Relaxed surfaces of Rh2PdNb4Se12 (C2/m)

Miller indices refer to the conventional cell with roughly a = 13.1 Å, b = 3.5 Å, c = 19.4 Å, beta = 110.0°. A slab's termination, or an adsorbate's site, needn't be the most stable one. Unless it was free, the lattice is the bulk crystal's, which may come from another functional.

A (20-1) slab (8 Nb, 2 Pd, 4 Rh and 24 Se atoms), relaxed in r2SCAN+rVV10:
38
Lattice="3.4865 0 0 1.7432 18.2188 0 0 0 26.8318" pbc="T T F"
Se 3.486 3.984 7.41
Se 1.743 7.067 7.578
Se 1.743 1.096 8.134
Rh 1.743 4.935 8.863
Se 3.486 9.829 8.879
Se 3.486 15.863 9.028
Nb 3.486 2.513 9.475
Nb 3.486 7.177 9.451
Se 1.743 12.903 9.61
Pd 3.486 17.999 10.201
Se 3.486 4.913 10.646
Nb 1.743 10.583 10.708
Nb 1.743 15.262 10.876
Se 1.743 1.944 11.334
Se 1.743 7.943 11.253
Rh 3.486 12.816 11.39
Se 3.486 16.65 12.254
Se 3.486 10.635 12.575
Se 1.743 13.704 12.881
Se 1.743 4.296 13.951
Se 3.486 7.364 14.257
Se 3.486 1.349 14.578
Rh 3.486 5.183 15.442
Se 1.743 16.056 15.498
Se 1.743 10.057 15.578
Nb 1.743 2.738 15.955
Nb 1.743 7.416 16.124
Se 3.486 13.087 16.185
Pd 0 0 16.631
Se 1.743 5.096 17.222
Nb 3.486 10.822 17.38
Nb 3.486 15.487 17.357
Se 3.486 2.136 17.803
Se 3.486 8.17 17.953
Rh 1.743 13.065 17.969
Se 1.743 16.903 18.698
Se 1.743 10.932 19.254
Se 3.486 14.016 19.422

A (40-3) slab (16 Nb, 4 Pd, 8 Rh and 48 Se atoms), relaxed in r2SCAN+rVV10:
76
Lattice="3.4865 0 0 1.7432 36.8079 0 0 0 29.7167" pbc="T T F"
Se 3.486 10.606 7.611
Se 1.743 23.452 8.126
Se 3.486 20.487 8.352
Se 1.743 13.906 8.615
Se 3.486 16.931 8.639
Se 3.486 26.457 8.803
Nb 1.743 11.505 9.21
Rh 3.486 24.142 9.718
Nb 1.743 21.655 9.916
Pd 3.486 18.834 10.159
Rh 3.486 13.57 10.393
Nb 1.743 16.024 10.353
Se 1.743 28.968 10.524
Nb 1.743 26.259 10.669
Se 3.486 11.134 11.055
Se 1.743 4.692 11.242
Se 3.486 1.701 11.395
Se 1.743 23.823 11.473
Se 3.486 20.77 11.648
Se 3.486 31.889 11.737
Se 1.743 34.923 11.655
Se 3.486 7.687 12.017
Se 1.743 14.118 12.018
Se 3.486 17.149 11.954
Nb 3.486 29.42 12.449
Se 3.486 26.724 12.569
Rh 3.486 5.34 12.853
Nb 1.743 2.843 12.978
Pd 3.486 0.02 13.181
Nb 3.486 34.009 13.372
Rh 1.743 31.512 13.479
Nb 1.743 7.421 13.881
Se 1.743 10.116 13.911
Se 1.743 29.17 14.3
Se 1.743 4.965 14.597
Se 3.486 22.592 14.622
Se 3.486 1.933 14.695
Se 1.743 19.593 14.751
Se 1.743 15.994 15.021
Se 1.743 35.142 14.966
Se 3.486 12.962 15.12
Se 3.486 32.142 15.094
Se 1.743 25.565 15.417
Se 3.486 7.811 15.806
Nb 3.486 10.506 15.835
Rh 1.743 23.223 16.238
Nb 3.486 20.725 16.344
Pd 1.743 17.907 16.536
Nb 3.486 15.084 16.739
Rh 1.743 12.587 16.864
Se 3.486 28.01 17.148
Nb 3.486 25.315 17.267
Se 3.486 3.809 17.698
Se 1.743 10.24 17.7
Se 1.743 0.778 17.763
Se 3.486 22.845 17.979
Se 1.743 19.812 18.061
Se 3.486 33.965 18.069
Se 1.743 30.912 18.243
Se 1.743 16.226 18.322
Se 3.486 13.235 18.475
Se 1.743 6.793 18.662
Nb 1.743 28.476 19.048
Se 1.743 25.767 19.192
Rh 1.743 4.356 19.324
Nb 3.486 1.903 19.364
Pd 3.486 35.901 19.558
Nb 1.743 33.079 19.801
Rh 3.486 30.593 19.999
Nb 3.486 6.422 20.507
Se 3.486 28.277 20.914
Se 1.743 0.996 21.078
Se 3.486 4.021 21.102
Se 3.486 34.248 21.365
Se 1.743 31.283 21.591
Se 1.743 7.321 22.106
